Relaxed structures from a DFT study of the reaction O-H* + SiMe3(NMe2) → O-SiMe3* + HNMe2 (first ligand exchange) on hydroxylated MgO(111), with 13.1 bridging OH per nm²

They can include metastable forms and reference structures, such as a clean host or a free molecule. Learned potentials proposed many of the starting structures, and made any amorphous part.

A slab (C5H39Mg36NO48Si), relaxed in r2SCAN+rVV10 with the first 36 atoms held:
130
Lattice="10.2758 0 0 -5.1379 8.8991 0 0 0 27.5" pbc="T T F"
H 0.854 1.482 6
H 5.992 1.482 6
H 3.423 2.966 6
H 8.561 2.966 6
H 0.854 4.449 6
H 5.992 4.449 6
H -1.714 5.932 6
H 3.423 5.932 6
H 0.854 7.415 6
H 5.992 7.415 6
H -1.715 8.898 6
H 3.424 8.898 6
O 0.855 1.48 6.954
O 5.993 1.48 6.954
O 3.424 2.963 6.954
O 8.562 2.963 6.954
O 0.855 4.446 6.954
O 5.993 4.446 6.954
O -1.714 5.929 6.954
O 3.424 5.929 6.954
O 0.855 7.412 6.954
O 5.993 7.412 6.954
O -1.714 8.896 6.954
O 3.424 8.896 6.954
Mg 2.567 1.48 8.017
Mg 7.705 1.48 8.017
Mg -0.002 2.963 8.017
Mg 5.136 2.963 8.017
Mg 2.567 4.446 8.017
Mg 7.705 4.446 8.017
Mg -0.002 5.93 8.017
Mg 5.136 5.93 8.017
Mg -2.57 7.413 8.017
Mg 2.567 7.413 8.017
Mg -0.002 8.896 8.017
Mg 5.136 8.896 8.017
O 4.28 1.48 9.235
O 9.418 1.48 9.236
O 1.711 2.963 9.235
O 6.849 2.964 9.235
O -0.858 4.446 9.237
O 4.28 4.447 9.235
O 1.712 5.929 9.235
O 6.85 5.929 9.235
O -0.858 7.413 9.234
O 4.28 7.414 9.234
O -3.428 8.897 9.234
O 1.711 8.897 9.235
Mg 0.854 1.481 10.448
Mg 5.995 1.482 10.448
Mg 3.423 2.964 10.446
Mg 0.855 4.446 10.448
Mg 5.993 4.446 10.448
Mg -1.715 5.93 10.448
Mg 3.424 5.931 10.447
Mg 0.855 7.413 10.445
Mg 5.993 7.412 10.447
Mg -1.715 8.895 10.443
Mg 3.424 8.897 10.448
Mg 8.559 2.964 10.452
O 2.566 1.479 11.658
O 7.704 1.483 11.664
O -0.002 2.963 11.662
O 5.138 2.962 11.656
O 2.567 4.444 11.663
O 7.704 4.447 11.667
O 0 5.929 11.658
O 5.136 5.934 11.655
O -2.569 7.414 11.656
O 2.567 7.415 11.658
O -0.002 8.894 11.655
O 5.136 8.895 11.662
Mg 4.281 1.478 12.863
Mg 9.417 1.481 12.878
Mg 1.712 2.963 12.886
Mg 6.842 2.97 12.903
Mg -0.858 4.447 12.877
Mg 4.287 4.446 12.872
Mg 1.71 5.929 12.877
Mg 6.846 5.924 12.88
Mg -0.857 7.415 12.872
Mg 4.282 7.415 12.879
Mg -3.426 8.896 12.874
Mg 1.713 8.895 12.874
O 0.855 1.478 13.942
O 5.987 1.47 13.937
O -1.709 2.962 13.948
O 3.43 2.959 13.937
O 0.854 4.448 13.945
O -1.709 5.937 13.935
O 3.424 5.929 13.929
O -4.279 7.414 13.943
O 0.855 7.414 13.94
O -1.714 8.897 13.94
O 3.423 8.896 13.944
O 5.988 4.453 13.95
H 3.433 0.006 14.894
H 8.549 0.038 14.896
H 5.942 1.428 14.888
H 0.845 1.47 14.896
H 3.489 2.899 14.887
H -1.704 2.967 14.902
H 0.807 4.431 14.897
H 5.812 4.547 14.889
H -1.701 5.974 14.887
H 3.423 5.959 14.881
H -4.189 7.4 14.892
H 0.874 7.398 14.894
H 2.706 4.439 16.052
H 4.392 7.28 16.131
H 6.502 2.784 16.359
H -2.621 4.827 16.364
H 4.849 2.661 16.97
N 5.688 4.59 17.028
H -3.372 6.305 16.974
C 5.814 3.145 17.133
C 2.754 4.499 17.144
C 6.989 5.229 17.137
C 4.286 7.162 17.213
H 2.67 3.485 17.544
H 1.873 5.05 17.487
H 3.337 7.62 17.505
Si 4.299 5.367 17.739
H 5.08 7.737 17.696
H 6.204 2.82 18.111
H -2.809 5.064 18.116
C 4.344 5.293 19.613
H 4.35 4.26 19.97
H 5.235 5.786 20.01
H 3.474 5.786 20.053

A slab (C5H39Mg36NO48Si), relaxed in r2SCAN+rVV10 with the first 36 atoms held:
130
Lattice="10.2758 0 0 -5.1379 8.8991 0 0 0 27.5" pbc="T T F"
H 0.854 1.482 6
H 5.992 1.482 6
H 3.423 2.966 6
H 8.561 2.966 6
H 0.854 4.449 6
H 5.992 4.449 6
H -1.714 5.932 6
H 3.423 5.932 6
H 0.854 7.415 6
H 5.992 7.415 6
H -1.715 8.898 6
H 3.424 8.898 6
O 0.855 1.48 6.954
O 5.993 1.48 6.954
O 3.424 2.963 6.954
O 8.562 2.963 6.954
O 0.855 4.446 6.954
O 5.993 4.446 6.954
O -1.714 5.929 6.954
O 3.424 5.929 6.954
O 0.855 7.412 6.954
O 5.993 7.412 6.954
O -1.714 8.896 6.954
O 3.424 8.896 6.954
Mg 2.567 1.48 8.017
Mg 7.705 1.48 8.017
Mg -0.002 2.963 8.017
Mg 5.136 2.963 8.017
Mg 2.567 4.446 8.017
Mg 7.705 4.446 8.017
Mg -0.002 5.93 8.017
Mg 5.136 5.93 8.017
Mg -2.57 7.413 8.017
Mg 2.567 7.413 8.017
Mg -0.002 8.896 8.017
Mg 5.136 8.896 8.017
O 4.281 1.48 9.237
O 9.418 1.48 9.237
O 1.71 2.961 9.232
O 6.849 2.963 9.236
O -0.858 4.444 9.234
O 4.283 4.447 9.234
O 1.711 5.93 9.232
O 6.849 5.929 9.238
O -0.859 7.414 9.234
O 4.281 7.412 9.235
O -3.427 8.896 9.235
O 1.71 8.896 9.234
Mg 0.856 1.479 10.449
Mg 3.426 2.962 10.447
Mg 0.852 4.442 10.44
Mg -1.716 5.928 10.449
Mg 3.428 5.929 10.441
Mg 0.852 7.418 10.441
Mg -1.715 8.897 10.448
Mg 5.994 1.48 10.451
Mg 8.56 2.966 10.452
Mg 5.992 4.445 10.452
Mg 5.991 7.415 10.452
Mg 3.424 8.896 10.45
O 2.57 4.441 11.639
O -0.007 5.929 11.646
O 2.567 1.479 11.661
O 7.705 1.481 11.663
O 0.001 2.968 11.667
O 5.138 2.963 11.663
O 7.706 4.447 11.665
O 5.13 5.931 11.67
O -2.571 7.414 11.66
O 2.567 7.419 11.654
O 0 8.895 11.664
O 5.137 8.895 11.66
Mg 1.709 5.929 12.818
Mg -0.856 1.482 12.873
Mg 4.282 1.48 12.88
Mg 1.712 2.966 12.879
Mg 6.849 2.964 12.888
Mg 4.277 4.448 12.883
Mg -0.851 4.451 12.895
Mg 6.849 5.928 12.882
Mg -0.861 7.414 12.874
Mg 4.274 7.41 12.895
Mg -3.428 8.896 12.88
Mg 1.711 8.895 12.892
O 8.567 0.004 13.942
O 0.854 1.48 13.942
O 5.991 1.479 13.948
O -1.712 2.964 13.945
O 3.423 2.964 13.941
O 5.991 4.449 13.946
O 0.87 4.459 13.937
O -1.714 5.936 13.944
O 3.399 5.922 13.939
O 0.856 7.396 13.932
O 5.992 7.415 13.946
O -1.714 8.896 13.943
H 1.089 4.643 14.849
H 3.112 5.827 14.846
H 3.446 0.001 14.897
H 8.653 0.025 14.891
H 0.849 1.473 14.896
H 6.009 1.458 14.901
H 3.424 2.947 14.894
H -1.693 2.956 14.898
H 5.976 4.454 14.9
H -1.728 5.934 14.898
H 0.819 7.238 14.871
H -4.249 7.416 14.899
H 4.676 6.107 16.065
H 2.111 8.196 16.165
H 1.558 3.246 16.417
H -0.238 4.878 16.453
N 1.759 5.257 17.003
H 0.085 6.536 16.965
H 3.144 3.678 17.069
C 2.071 3.845 17.179
C 0.328 5.491 17.165
C 4.592 6.074 17.155
C 2.301 8.128 17.24
H 4.961 5.106 17.5
H 3.083 8.852 17.488
H 5.26 6.835 17.571
Si 2.85 6.413 17.74
H 1.397 8.443 17.767
H 1.767 3.463 18.168
H -0.031 5.243 18.177
C 2.809 6.275 19.611
H 3.125 5.283 19.945
H 1.805 6.454 20.005
H 3.478 7.004 20.077

A slab (C5H39Mg36NO48Si), relaxed in r2SCAN+rVV10 with the first 36 atoms held:
130
Lattice="10.2758 0 0 -5.1379 8.8991 0 0 0 27.5" pbc="T T F"
H 0.854 1.482 6
H 5.992 1.482 6
H 3.423 2.966 6
H 8.561 2.966 6
H 0.854 4.449 6
H 5.992 4.449 6
H -1.714 5.932 6
H 3.423 5.932 6
H 0.854 7.415 6
H 5.992 7.415 6
H -1.714 8.898 6
H 3.424 8.898 6
O 0.855 1.48 6.954
O 5.993 1.48 6.954
O 3.424 2.963 6.954
O 8.562 2.963 6.954
O 0.855 4.446 6.954
O 5.993 4.446 6.954
O -1.714 5.929 6.954
O 3.424 5.929 6.954
O 0.855 7.412 6.954
O 5.993 7.412 6.954
O -1.714 8.896 6.954
O 3.424 8.896 6.954
Mg 2.567 1.48 8.016
Mg 7.705 1.48 8.016
Mg -0.002 2.963 8.016
Mg 5.136 2.963 8.016
Mg 2.567 4.446 8.016
Mg 7.705 4.446 8.016
Mg -0.002 5.93 8.016
Mg 5.136 5.93 8.016
Mg -2.57 7.413 8.016
Mg 2.567 7.413 8.016
Mg -0.002 8.896 8.016
Mg 5.136 8.896 8.016
O 4.28 1.48 9.233
O 9.418 1.48 9.236
O 1.711 2.964 9.235
O 6.85 2.964 9.235
O -0.859 4.446 9.236
O 4.279 4.446 9.235
O 1.711 5.929 9.235
O 6.849 5.929 9.234
O -0.858 7.412 9.233
O 4.279 7.414 9.233
O -3.427 8.896 9.234
O 1.712 8.897 9.234
Mg 0.855 1.481 10.447
Mg 5.995 1.482 10.447
Mg 3.423 2.963 10.445
Mg 0.855 4.445 10.447
Mg 5.994 4.446 10.448
Mg -1.715 5.929 10.448
Mg 3.424 5.931 10.446
Mg 0.856 7.412 10.444
Mg 5.993 7.412 10.446
Mg -1.715 8.894 10.442
Mg 3.424 8.897 10.447
Mg 8.559 2.963 10.451
O 2.567 1.479 11.657
O 7.704 1.482 11.664
O -0.001 2.963 11.661
O 5.138 2.961 11.655
O 2.567 4.444 11.662
O 7.704 4.445 11.667
O 0 5.928 11.657
O 5.136 5.934 11.653
O -2.569 7.413 11.656
O 2.568 7.415 11.658
O -0.002 8.893 11.654
O 5.136 8.896 11.661
Mg 4.281 1.478 12.861
Mg 9.418 1.48 12.877
Mg 1.712 2.962 12.884
Mg 6.843 2.969 12.903
Mg -0.857 4.446 12.878
Mg 4.287 4.445 12.87
Mg 1.711 5.928 12.875
Mg 6.846 5.924 12.88
Mg -0.856 7.413 12.871
Mg 4.283 7.415 12.879
Mg -3.425 8.896 12.874
Mg 1.713 8.894 12.872
O 0.855 1.478 13.942
O 5.986 1.469 13.935
O -1.709 2.961 13.948
O 3.43 2.958 13.937
O 0.855 4.447 13.946
O 5.988 4.452 13.947
O -1.709 5.936 13.934
O 3.426 5.928 13.929
O -4.278 7.414 13.942
O 0.856 7.412 13.939
O -1.713 8.897 13.94
O 3.423 8.895 13.943
H 3.43 0.002 14.894
H 8.55 0.039 14.896
H 5.933 1.419 14.885
H 0.854 1.476 14.896
H 3.491 2.901 14.886
H -1.687 2.958 14.902
H 0.814 4.435 14.898
H 5.815 4.545 14.887
H 3.416 5.943 14.881
H -1.7 5.983 14.886
H -4.203 7.409 14.892
H 0.876 7.396 14.893
H 2.71 4.446 16.062
H 4.369 7.273 16.125
H 6.512 2.776 16.339
H -2.608 4.812 16.335
H 4.862 2.655 16.961
N 5.706 4.582 17.016
H -3.345 6.293 16.954
C 5.829 3.137 17.118
C 7.011 5.216 17.114
C 2.771 4.5 17.153
C 4.309 7.158 17.21
H 2.69 3.484 17.546
H 1.895 5.05 17.51
H 3.378 7.627 17.543
Si 4.324 5.364 17.736
H 5.13 7.725 17.657
H 6.224 2.809 18.093
H -2.779 5.046 18.089
C 4.389 5.286 19.61
H 4.402 4.252 19.964
H 5.285 5.779 19.996
H 3.524 5.777 20.062

A slab (C3H32Mg36O48Si), relaxed in r2SCAN+rVV10 with the first 36 atoms held:
120
Lattice="10.2758 0 0 -5.1379 8.8991 0 0 0 27.5" pbc="T T F"
H 0.854 1.482 6
H 5.992 1.482 6
H 3.423 2.966 6
H 8.561 2.966 6
H 0.854 4.449 6
H 5.992 4.449 6
H -1.714 5.932 6
H 3.423 5.932 6
H 0.854 7.415 6
H 5.992 7.415 6
H -1.715 8.898 6
H 3.424 8.898 6
O 0.855 1.48 6.954
O 5.993 1.48 6.954
O 3.424 2.963 6.954
O 8.562 2.963 6.954
O 0.855 4.446 6.954
O 5.993 4.446 6.954
O -1.714 5.929 6.954
O 3.424 5.929 6.954
O 0.855 7.412 6.954
O 5.993 7.412 6.954
O -1.714 8.896 6.954
O 3.424 8.896 6.954
Mg 2.567 1.48 8.017
Mg 7.705 1.48 8.017
Mg -0.002 2.963 8.017
Mg 5.136 2.963 8.017
Mg 2.567 4.446 8.017
Mg 7.705 4.446 8.017
Mg -0.002 5.93 8.017
Mg 5.136 5.93 8.017
Mg -2.57 7.413 8.017
Mg 2.567 7.413 8.017
Mg -0.002 8.896 8.017
Mg 5.136 8.896 8.017
O 4.281 1.482 9.229
O 9.418 1.481 9.233
O 1.712 2.969 9.238
O 6.849 2.963 9.233
O -0.858 4.446 9.233
O 4.278 4.448 9.239
O 1.713 5.93 9.239
O 6.844 5.928 9.238
O -0.857 7.411 9.229
O 4.279 7.41 9.239
O -3.429 8.896 9.23
O 1.715 8.892 9.238
Mg 0.853 1.481 10.442
Mg 5.994 1.481 10.442
Mg 3.426 2.966 10.45
Mg 8.562 2.964 10.447
Mg -1.714 5.928 10.443
Mg -1.714 8.896 10.435
Mg 5.99 4.444 10.451
Mg 0.854 4.45 10.452
Mg 3.424 5.93 10.456
Mg 0.856 7.41 10.45
Mg 5.989 7.414 10.45
Mg 3.427 8.895 10.452
O 5.136 0.001 11.64
O 2.564 1.478 11.641
O -2.567 7.411 11.64
O 7.705 1.48 11.658
O -0.001 2.963 11.658
O 5.14 2.967 11.654
O 7.705 4.447 11.658
O 2.572 4.462 11.686
O 0 5.925 11.654
O 5.121 5.926 11.687
O 2.579 7.402 11.686
O 5.132 8.897 11.654
Mg 1.715 0.002 12.857
Mg 6.846 0.004 12.872
Mg 4.283 1.475 12.857
Mg 9.417 1.477 12.878
Mg 1.707 2.957 12.872
Mg 6.847 2.965 12.878
Mg -0.855 4.447 12.878
Mg 4.276 4.451 12.905
Mg -3.419 5.928 12.872
Mg 1.717 5.931 12.905
Mg -0.864 7.413 12.857
Mg 4.279 7.408 12.905
O 0.854 1.476 13.937
O 5.99 1.483 13.937
O 3.422 2.946 13.894
O 8.562 2.963 13.939
O 0.86 4.445 13.947
O 5.992 4.452 13.946
O -1.711 5.931 13.937
O -4.267 7.42 13.894
O 0.841 7.423 13.894
O -1.714 8.896 13.925
O 3.42 8.892 13.946
O 3.424 5.93 14.174
H 3.417 2.883 14.843
H -4.211 7.448 14.842
H 0.788 7.458 14.843
H 8.547 0.054 14.898
H 0.874 1.458 14.891
H 5.963 1.473 14.89
H 8.561 2.964 14.893
H 0.811 4.405 14.898
H 6.049 4.428 14.898
H -1.706 5.957 14.891
H -1.716 8.897 14.879
Si 3.424 5.93 15.794
H 2.532 3.64 16.392
H 4.308 3.636 16.395
H 0.996 6.312 16.395
H 5.852 6.302 16.392
H 1.886 7.848 16.392
H 4.969 7.842 16.394
C 3.421 4.233 16.627
C 1.956 6.782 16.628
C 4.895 6.776 16.627
H 3.42 4.391 17.71
H 2.094 6.704 17.71
H 4.759 6.696 17.71

A slab (C3H32Mg36O48Si), relaxed in r2SCAN+rVV10 with the first 36 atoms held:
120
Lattice="10.2758 0 0 -5.1379 8.8991 0 0 0 27.5" pbc="T T F"
H 0.854 1.482 6
H 5.992 1.482 6
H 3.423 2.966 6
H 8.561 2.966 6
H 0.854 4.449 6
H 5.992 4.449 6
H -1.714 5.932 6
H 3.423 5.932 6
H 0.854 7.415 6
H 5.992 7.415 6
H -1.715 8.898 6
H 3.424 8.898 6
O 0.855 1.48 6.954
O 5.993 1.48 6.954
O 3.424 2.963 6.954
O 8.562 2.963 6.954
O 0.855 4.446 6.954
O 5.993 4.446 6.954
O -1.714 5.929 6.954
O 3.424 5.929 6.954
O 0.855 7.412 6.954
O 5.993 7.412 6.954
O -1.714 8.896 6.954
O 3.424 8.896 6.954
Mg 2.567 1.48 8.017
Mg 7.705 1.48 8.017
Mg -0.002 2.963 8.017
Mg 5.136 2.963 8.017
Mg 2.567 4.446 8.017
Mg 7.705 4.446 8.017
Mg -0.002 5.93 8.017
Mg 5.136 5.93 8.017
Mg -2.57 7.413 8.017
Mg 2.567 7.413 8.017
Mg -0.002 8.896 8.017
Mg 5.136 8.896 8.017
O 4.28 1.48 9.233
O 9.419 1.478 9.23
O 1.715 2.967 9.238
O 6.847 2.964 9.23
O -0.857 4.448 9.23
O 4.279 4.449 9.24
O 1.714 5.929 9.24
O 6.844 5.931 9.238
O -0.858 7.413 9.233
O 4.278 7.411 9.24
O -3.426 8.896 9.233
O 1.712 8.891 9.238
Mg 0.856 1.479 10.442
Mg 5.991 1.48 10.442
Mg 8.562 2.963 10.435
Mg 0.855 4.45 10.45
Mg -1.714 5.931 10.442
Mg -1.714 8.896 10.447
Mg 3.426 8.894 10.45
Mg 3.427 2.964 10.451
Mg 5.99 4.446 10.45
Mg 3.424 5.93 10.456
Mg 0.854 7.409 10.451
Mg 5.99 7.415 10.451
O 7.702 1.482 11.641
O -0.002 2.959 11.641
O -2.567 4.449 11.641
O 2.567 1.48 11.657
O 5.132 2.962 11.654
O 2.579 4.458 11.687
O 0 5.934 11.653
O 5.121 5.934 11.687
O -2.571 7.412 11.658
O 2.572 7.398 11.687
O -0.001 8.896 11.658
O 5.139 8.893 11.654
Mg 6.845 0.003 12.874
Mg -0.855 1.486 12.857
Mg 4.28 1.482 12.878
Mg 1.708 2.957 12.873
Mg 6.852 2.958 12.857
Mg -0.864 4.446 12.856
Mg 4.279 4.452 12.904
Mg -3.419 5.931 12.874
Mg 1.716 5.928 12.903
Mg -0.856 7.412 12.877
Mg 4.276 7.409 12.904
Mg -3.429 8.895 12.877
O 8.562 0.014 13.895
O 0.852 1.478 13.938
O 5.993 1.483 13.938
O 3.421 2.966 13.946
O 8.562 2.963 13.925
O 0.84 4.438 13.894
O 6.008 4.438 13.894
O -1.71 5.928 13.939
O 0.859 7.413 13.946
O 5.991 7.409 13.946
O -1.715 8.896 13.94
O 3.423 5.929 14.174
H 8.556 0.076 14.844
H 0.787 4.4 14.843
H 6.066 4.41 14.843
H 0.831 1.491 14.891
H 6.015 1.499 14.892
H 3.426 2.903 14.897
H 8.561 2.964 14.879
H -1.699 5.901 14.892
H 0.798 7.44 14.897
H -4.233 7.45 14.897
H -1.72 8.894 14.894
Si 3.423 5.929 15.794
H 1.96 3.935 16.339
H 5.881 5.654 16.337
H 2.428 8.193 16.339
H 5.036 4.098 16.449
H 1.031 5.443 16.446
H 4.199 8.242 16.449
C 2.009 4.989 16.627
C 4.943 5.173 16.627
C 3.315 7.622 16.627
H 2.177 5.018 17.707
H 4.835 5.306 17.707
H 3.255 7.461 17.708

A slab (C3H32Mg36O48Si), relaxed in r2SCAN+rVV10 with the first 36 atoms held:
120
Lattice="10.2758 0 0 -5.1379 8.8991 0 0 0 27.5" pbc="T T F"
H 0.854 1.482 6
H 5.992 1.482 6
H 3.423 2.966 6
H 8.561 2.966 6
H 0.854 4.449 6
H 5.992 4.449 6
H -1.714 5.932 6
H 3.423 5.932 6
H 0.854 7.415 6
H 5.992 7.415 6
H -1.715 8.898 6
H 3.424 8.898 6
O 0.855 1.48 6.954
O 5.993 1.48 6.954
O 3.424 2.963 6.954
O 8.562 2.963 6.954
O 0.855 4.446 6.954
O 5.993 4.446 6.954
O -1.714 5.929 6.954
O 3.424 5.929 6.954
O 0.855 7.412 6.954
O 5.993 7.412 6.954
O -1.714 8.896 6.954
O 3.424 8.896 6.954
Mg 2.567 1.48 8.017
Mg 7.705 1.48 8.017
Mg -0.002 2.963 8.017
Mg 5.136 2.963 8.017
Mg 2.567 4.446 8.017
Mg 7.705 4.446 8.017
Mg -0.002 5.93 8.017
Mg 5.136 5.93 8.017
Mg -2.57 7.413 8.017
Mg 2.567 7.413 8.017
Mg -0.002 8.896 8.017
Mg 5.136 8.896 8.017
O 4.281 1.482 9.23
O 9.418 1.481 9.233
O 1.713 2.969 9.238
O 6.85 2.963 9.233
O -0.858 4.446 9.233
O 4.278 4.448 9.24
O 1.714 5.93 9.24
O 6.844 5.928 9.238
O -0.857 7.411 9.23
O 4.279 7.41 9.24
O -3.429 8.896 9.23
O 1.715 8.892 9.238
Mg 0.853 1.481 10.442
Mg 5.994 1.481 10.442
Mg 3.426 2.965 10.45
Mg 8.562 2.963 10.446
Mg -1.714 5.928 10.442
Mg 0.855 7.41 10.45
Mg -1.714 8.896 10.435
Mg 5.99 4.444 10.451
Mg 0.854 4.45 10.451
Mg 3.424 5.93 10.456
Mg 5.99 7.414 10.45
Mg 3.427 8.895 10.452
O 5.136 0.001 11.641
O 2.564 1.479 11.641
O -2.568 7.411 11.641
O 7.705 1.479 11.657
O -0.001 2.964 11.658
O 5.14 2.966 11.653
O 7.705 4.447 11.658
O 2.572 4.462 11.687
O -0.001 5.926 11.653
O 5.121 5.926 11.687
O 2.578 7.402 11.687
O 5.132 8.897 11.653
Mg 1.714 0.002 12.857
Mg 6.846 0.003 12.874
Mg 4.283 1.474 12.857
Mg 9.418 1.478 12.878
Mg 1.707 2.958 12.875
Mg 6.847 2.965 12.877
Mg -0.856 4.448 12.877
Mg 4.276 4.45 12.903
Mg -3.42 5.929 12.874
Mg 1.716 5.931 12.904
Mg -0.865 7.413 12.857
Mg 4.279 7.408 12.904
O 0.854 1.477 13.938
O 5.99 1.482 13.937
O 3.424 2.947 13.895
O 8.561 2.964 13.939
O 0.859 4.447 13.946
O 5.991 4.45 13.945
O -1.711 5.931 13.938
O -4.269 7.421 13.895
O 0.84 7.421 13.895
O -1.714 8.896 13.925
O 3.422 8.893 13.945
O 3.423 5.931 14.175
H 3.422 2.885 14.844
H -4.216 7.447 14.845
H 0.788 7.458 14.844
H 8.571 0.05 14.897
H 0.875 1.46 14.892
H 5.969 1.471 14.891
H 8.559 2.965 14.892
H 0.801 4.428 14.898
H 6.037 4.411 14.897
H -1.707 5.96 14.891
H -1.715 8.895 14.879
Si 3.421 5.931 15.795
H 2.403 3.672 16.323
H 5.886 6.182 16.326
H 1.973 7.941 16.328
H 4.172 3.616 16.468
H 1.039 6.438 16.472
H 5.05 7.74 16.47
C 3.287 4.24 16.628
C 4.952 6.662 16.629
C 2.023 6.891 16.63
H 3.208 4.403 17.707
H 4.849 6.512 17.708
H 2.205 6.876 17.708

A slab (C3H32Mg36O48Si), relaxed in r2SCAN+rVV10 with the first 36 atoms held:
120
Lattice="10.2758 0 0 -5.1379 8.8991 0 0 0 27.5" pbc="T T F"
H 0.854 1.482 6
H 5.992 1.482 6
H 3.423 2.966 6
H 8.561 2.966 6
H 0.854 4.449 6
H 5.992 4.449 6
H -1.714 5.932 6
H 3.423 5.932 6
H 0.854 7.415 6
H 5.992 7.415 6
H -1.714 8.898 6
H 3.424 8.898 6
O 0.855 1.48 6.954
O 5.993 1.48 6.954
O 3.424 2.963 6.954
O 8.562 2.963 6.954
O 0.855 4.446 6.954
O 5.993 4.446 6.954
O -1.714 5.929 6.954
O 3.424 5.929 6.954
O 0.855 7.412 6.954
O 5.993 7.412 6.954
O -1.714 8.896 6.954
O 3.424 8.896 6.954
Mg 2.567 1.48 8.016
Mg 7.705 1.48 8.016
Mg -0.002 2.963 8.016
Mg 5.136 2.963 8.016
Mg 2.567 4.446 8.016
Mg 7.705 4.446 8.016
Mg -0.002 5.93 8.016
Mg 5.136 5.93 8.016
Mg -2.57 7.413 8.016
Mg 2.567 7.413 8.016
Mg -0.002 8.896 8.016
Mg 5.136 8.896 8.016
O 4.28 1.48 9.233
O 9.419 1.478 9.229
O 1.715 2.967 9.238
O 6.847 2.964 9.229
O -0.857 4.448 9.229
O 4.279 4.449 9.239
O 1.713 5.929 9.239
O 6.843 5.931 9.237
O -0.858 7.413 9.233
O 4.278 7.411 9.239
O -3.427 8.896 9.233
O 1.712 8.891 9.237
Mg 0.856 1.479 10.442
Mg 5.991 1.48 10.442
Mg 8.562 2.963 10.435
Mg 0.855 4.45 10.449
Mg 5.989 4.446 10.449
Mg -1.714 5.931 10.441
Mg -1.714 8.896 10.446
Mg 3.426 8.894 10.449
Mg 3.427 2.965 10.451
Mg 3.423 5.93 10.456
Mg 0.854 7.409 10.451
Mg 5.99 7.415 10.451
O 7.702 1.482 11.64
O -0.002 2.959 11.64
O -2.567 4.449 11.64
O 2.567 1.48 11.657
O 5.131 2.963 11.654
O 2.578 4.458 11.686
O 0 5.934 11.653
O 5.121 5.934 11.686
O -2.571 7.412 11.657
O 2.571 7.397 11.686
O -0.001 8.897 11.657
O 5.139 8.892 11.654
Mg 6.844 0.003 12.872
Mg -0.855 1.485 12.856
Mg 4.279 1.483 12.878
Mg 1.708 2.956 12.872
Mg 6.852 2.958 12.856
Mg -0.864 4.446 12.856
Mg 4.279 4.451 12.904
Mg -3.419 5.931 12.872
Mg 1.716 5.928 12.904
Mg -0.855 7.413 12.877
Mg 4.275 7.408 12.905
Mg -3.429 8.894 12.877
O 8.56 0.014 13.893
O 0.852 1.478 13.936
O 5.992 1.484 13.937
O 3.419 2.967 13.946
O 8.562 2.963 13.924
O 0.841 4.437 13.893
O 6.009 4.44 13.893
O -1.711 5.929 13.936
O 0.86 7.415 13.946
O 5.991 7.408 13.946
O -1.714 8.896 13.938
O 3.424 5.93 14.174
H 8.555 0.079 14.842
H 0.787 4.402 14.842
H 6.066 4.409 14.842
H 0.823 1.485 14.89
H 6.011 1.501 14.89
H 3.406 2.905 14.898
H 8.561 2.965 14.878
H -1.706 5.903 14.89
H -4.226 7.428 14.898
H 0.809 7.453 14.898
H -1.717 8.897 14.892
Si 3.424 5.93 15.795
H 1.887 4.013 16.391
H 4.968 4.018 16.393
H 0.996 5.548 16.395
H 5.852 5.557 16.391
H 2.531 8.22 16.391
H 4.306 8.224 16.394
C 1.956 5.078 16.628
C 4.895 5.084 16.627
C 3.42 7.627 16.627
H 2.094 5.155 17.71
H 4.76 5.164 17.71
H 3.418 7.471 17.71
